Relaxed structures from a DFT study of N on O's site in amorphous In-Ga-Zn oxide (In:Ga:Zn = 1:2:1)

They can include metastable forms and reference structures, such as a clean host or a free molecule. Learned potentials proposed many of the starting structures, and made any amorphous part.

A periodic cell (Ga36In18NO98Zn18, charge -1), relaxed in HSE06:
171
Lattice="12.8322 0 0 0 12.8322 0 0 0 12.8322" pbc="T T T"
Ga 2.229 12.176 0.037
Zn 7.579 1.466 0.105
Zn 2.157 2.323 0.134
O 6.753 8.01 0.126
O 9.47 7.053 0.362
O 11.862 9.084 0.374
O 8.77 10.127 0.462
O 12.374 6.322 0.551
O 10.632 12.411 0.61
O 4.579 0.158 0.74
O 5.846 10.345 0.688
O 7.747 12.486 0.727
O 4.299 8.063 0.828
Ga 10.141 2.804 0.936
O 6.406 2.719 1.015
O 4.29 5.295 1.016
O 1.515 3.779 1.112
O 1.575 7.784 1.172
O 2.919 10.768 1.178
O 11.815 2.179 1.317
In 12.474 0.151 1.403
O 1.695 0.66 1.424
Ga 7.352 9.375 1.362
O 7.286 5.482 1.578
Ga 4.617 11.351 1.611
Ga 9.246 11.674 1.623
In 5.581 6.768 1.942
Zn 5.07 1.628 1.992
Ga 2.245 9.284 2.05
Ga 0.103 3.352 2.234
Ga 7.368 3.761 2.219
Zn 3.108 4.299 2.246
Zn 8.833 6.551 2.189
Ga 11.896 9.447 2.164
O 9.029 2.944 2.402
In 0.252 6.42 2.445
O 7.337 8.012 2.687
O 10.621 10.685 2.72
O 11.917 4.754 2.833
O 3.725 2.597 2.871
O 7.622 10.572 2.918
O 8.755 0.163 2.968
O 0.702 9.855 2.959
Zn 2.182 1.452 3.207
O 11.701 7.879 3.161
O 1.941 5.534 3.398
O 4.849 11.116 3.428
O 12.259 0.036 3.468
O 3.296 8.73 3.459
O 5.934 0.79 3.687
Ga 7.246 12.234 3.73
O 4.824 6.114 3.784
N 0.729 2.608 3.857
O 6.557 3.731 3.851
O 9.571 6.063 3.878
Ga 9.347 1.524 4.037
Ga 7.61 9.151 4.168
Zn 3.025 6.926 4.266
Ga 11.255 11.534 4.282
Zn 10.718 4.528 4.377
Ga 10.446 7.555 4.477
Ga 12.264 1.5 4.666
O 10.716 2.571 4.66
Ga 4.419 9.545 4.652
O 2.421 0.323 4.79
Ga 5.844 5.115 4.907
O 9.185 8.834 4.949
Zn 0.618 9.254 4.915
In 4.351 12.589 4.872
In 1.309 4.226 5.048
Ga 6.232 2.189 5.065
O 10.228 12.827 5.104
O 8.027 1.824 5.323
O 6.15 9.1 5.259
O 1.21 7.434 5.484
O 11.855 10.328 5.487
O 7.41 11.726 5.471
O 12.398 5.02 5.898
O 3.883 8.023 5.919
O 4.171 10.81 5.998
O 5.61 3.691 6.108
O 6.566 6.361 6.08
O 11.161 7.563 6.142
O 5.117 1.074 6.243
O 2.738 5.324 6.317
Ga 1.75 0.947 6.417
O 12.731 0.855 6.351
O 9.422 4.438 6.537
O 2.074 2.759 6.551
Ga 12.688 6.731 6.724
O 1.369 9.918 6.685
In 9.096 12.227 6.665
Zn 8.986 2.64 6.815
Ga 5.486 7.676 6.818
Zn 6.667 10.543 6.838
Zn 9.764 8.854 6.874
Ga 2.614 7.12 7.002
Zn 8.175 5.798 7.063
Ga 2.831 10.768 7.251
Zn 11.154 4.455 7.363
Ga 2.868 4.011 7.583
O 8.643 10.412 7.614
In 12.478 10.463 7.614
O 2.539 12.56 7.561
O 9.271 1.076 7.892
Ga 5.928 3.6 7.915
Ga 5.235 0.605 8.04
O 8.723 7.438 7.993
O 6.224 8.932 8.038
O 10.949 11.838 7.995
O 1.16 7.065 8.116
O 4.253 6.92 8.159
O 6.086 11.836 8.241
In 11.669 0.883 8.336
O 6.531 1.925 8.396
O 11.689 6.008 8.425
O 11.621 2.968 8.455
O 7.114 4.828 8.48
O 11.105 9.129 8.487
O 4.286 3.691 8.645
O 3.37 10.043 8.859
O 0.841 1.363 9.039
O 1.81 4.294 9.149
Ga 7.546 8.279 9.204
Zn 5.23 10.44 9.249
Ga 0.432 3.066 9.383
In 10.357 7.304 9.411
In 9.814 10.617 9.395
O 4.12 0.708 9.499
O 0.584 11.293 9.484
In 8.003 1.146 9.636
In 2.161 12.751 9.713
O 8.876 3.007 9.888
In 0.435 5.969 9.869
Ga 4.717 6.982 9.915
Ga 7.939 4.548 10.073
O 6.514 7.214 10.269
O 8.945 8.873 10.34
Zn 3.493 4.02 10.389
O 11.204 1.017 10.491
O 9.161 5.877 10.515
Ga 2.617 9.676 10.539
O 8.796 12.214 10.563
O 12.534 4.03 10.759
In 10.691 3.041 10.856
O 6.104 10.105 10.917
O 3.941 8.405 11.007
O 4.156 5.687 11.052
O 11.617 7.089 11.088
O 0.965 9.232 11.247
Ga 12.774 10.783 11.177
O 10.938 10.855 11.163
O 6.599 0.755 11.271
O 2.981 11.331 11.262
In 4.54 1.002 11.511
O 1.486 6.662 11.463
O 6.959 4.643 11.619
O 2.38 0.891 11.701
Ga 10.289 12.797 11.682
O 3.987 2.97 11.943
In 7.192 11.513 11.889
In 7.768 6.521 12.024
Ga 5.281 8.974 12.263
Zn 10.128 9.185 12.298
O 9.442 1.747 12.381
Ga 0.266 7.798 12.413
Ga 10.851 5.994 12.486
Zn 5.389 4.158 12.621
O 10.306 4.244 12.603
O 0.425 11.795 12.632
In 3.117 6.646 12.667
